Relaxed structures: BaVNiAs2

Films of BaVNiAs2 with (100) faces were cut to different thicknesses. Each has the bulk's composition, and bare surfaces. The in-plane lattice was held at the bulk's, and all atoms relaxed.

BaVNiAs2 (I-4m2), spin-polarized, relaxed in PBEsol:
{"group": "I-4m2", "cell": {"a": 3.961, "c": 12.896}, "sites": [["As", "4e", 0, 0, 0.3544], ["Ba", "2a", 0, 0, 0], ["Ni", "2c", 0, 0.5, 0.25], ["V", "2d", 0, 0.5, 0.75]]}

The (100) surface of BaVNiAs2 (I-4m2), 4.0 Å film, spin-polarized, relaxed in PBEsol:
10
Lattice="12.9008 0 0 0 3.9605 0 0 0 14.98" pbc="T T F"
As 10.891 1.98 5.134
V 9.654 0 5.663
Ba 12.664 0 7.149
As 2.269 1.98 7.139
Ni 9.675 1.98 7.107
As 8.719 0 7.841
Ba 6.213 1.98 7.831
Ni 3.225 0 7.873
V 3.204 1.98 9.317
As 4.441 0 9.846

The (100) surface of BaVNiAs2 (I-4m2), 4.0 Å film, spin-polarized, relaxed in r2SCAN:
10
Lattice="13.1775 0 0 0 4.0141 0 0 0 14.98" pbc="T T F"
As 11.134 2.007 5.068
V 9.87 0 5.54
Ni 9.847 2.007 7.01
Ba 12.964 0 7.05
As 2.306 2.007 7.26
As 8.895 0 7.72
Ba 6.375 2.007 7.93
Ni 3.259 0 7.97
V 3.281 2.007 9.44
As 4.545 0 9.912

The (100) surface of BaVNiAs2 (I-4m2), 5.9 Å film, spin-polarized, relaxed in PBEsol:
15
Lattice="12.9008 0 0 0 3.9605 0 0 0 16.96" pbc="T T F"
Ba 6.342 1.98 6.356
As 2.178 1.98 6.485
As 10.883 1.98 6.658
Ni 3.298 0 6.84
V 9.588 0 6.756
Ba 0.178 0 8.48
As 4.901 0 8.48
As 7.925 0 8.48
V 3.466 1.98 8.48
Ni 9.255 1.98 8.48
Ni 3.298 0 10.12
V 9.588 0 10.204
As 10.883 1.98 10.302
As 2.178 1.98 10.475
Ba 6.342 1.98 10.604

The (100) surface of BaVNiAs2 (I-4m2), 5.9 Å film, spin-polarized, relaxed in r2SCAN (doubtful):
15
Lattice="13.1775 0 0 0 4.0141 0 0 0 16.96" pbc="T T F"
Ba 6.577 2.007 6.44
As 2.222 2.007 6.478
As 11.073 2.007 6.523
V 9.776 0 6.553
Ni 3.284 0 6.847
Ba 0.058 0 8.48
As 4.919 0 8.48
As 8.305 0 8.48
V 3.494 2.007 8.48
Ni 9.604 2.007 8.48
Ni 3.284 0 10.113
V 9.776 0 10.407
As 11.073 2.007 10.437
As 2.222 2.007 10.482
Ba 6.577 2.007 10.52

The (100) surface of BaVNiAs2 (I-4m2), 7.9 Å film, spin-polarized, relaxed in PBEsol:
20
Lattice="12.9008 0 0 0 3.9605 0 0 0 18.94" pbc="T T F"
As 10.651 1.98 6.277
V 9.413 0 6.673
As 2.676 1.98 6.674
Ba 6.065 1.98 6.741
Ni 3.667 0 7.325
Ba 0.247 0 7.647
Ni 9.228 1.98 8.278
As 7.912 0 8.601
V 3.425 1.98 8.962
As 4.77 0 9.335
As 11.22 1.98 9.605
V 9.875 0 9.978
As 1.462 1.98 10.339
Ni 2.778 0 10.662
Ba 6.697 1.98 11.293
Ni 10.117 1.98 11.615
Ba 12.515 0 12.199
As 9.126 0 12.266
V 2.962 1.98 12.267
As 4.201 0 12.663

The (100) surface of BaVNiAs2 (I-4m2), 7.9 Å film, spin-polarized, relaxed in r2SCAN:
20
Lattice="13.1775 0 0 0 4.0141 0 0 0 18.94" pbc="T T F"
As 10.98 2.007 6.014
V 9.716 0 6.34
As 2.66 2.007 6.766
Ba 6.102 2.007 6.827
Ni 3.622 0 7.385
Ba 0.143 0 7.554
Ni 9.577 2.007 8.029
As 8.242 0 8.307
V 3.454 2.007 9.055
As 4.804 0 9.357
As 11.392 2.007 9.583
V 10.042 0 9.885
As 1.653 2.007 10.633
Ni 2.988 0 10.911
Ba 6.732 2.007 11.386
Ni 10.21 2.007 11.555
Ba 12.691 0 12.113
As 9.249 0 12.174
V 3.128 2.007 12.6
As 4.391 0 12.926
